Relaxed surfaces of ZrTa3S8 (Pmma)

Miller indices refer to the conventional cell with roughly a = 12.0 Å, b = 3.4 Å, c = 11.7 Å. A slab's termination, or an adsorbate's site, needn't be the most stable one. Unless it was free, the lattice is the bulk crystal's, which may come from another functional.

A (100) slab (16 S, 6 Ta and 2 Zr atoms), relaxed in r2SCAN+rVV10:
24
Lattice="3.3803 0 0 0 11.725 0 0 0 24.2357" pbc="T T F"
S 1.69 1.126 7.496
S 0 3.931 7.517
S 1.69 6.783 7.501
S 0 9.676 7.523
Zr 0 0.02 9.057
Ta 1.69 3.07 9.079
Ta 0 5.87 9.075
Ta 1.69 8.646 9.064
S 1.69 1.108 10.631
S 0 3.93 10.633
S 1.69 6.791 10.634
S 0 9.677 10.592
S 0 2.048 13.643
S 1.69 4.934 13.602
S 0 7.795 13.603
S 1.69 10.617 13.605
Ta 1.69 3.079 15.172
Ta 0 5.855 15.161
Ta 1.69 8.655 15.156
Zr 0 11.705 15.179
S 0 2.049 16.713
S 1.69 4.941 16.735
S 0 7.794 16.719
S 1.69 10.599 16.74
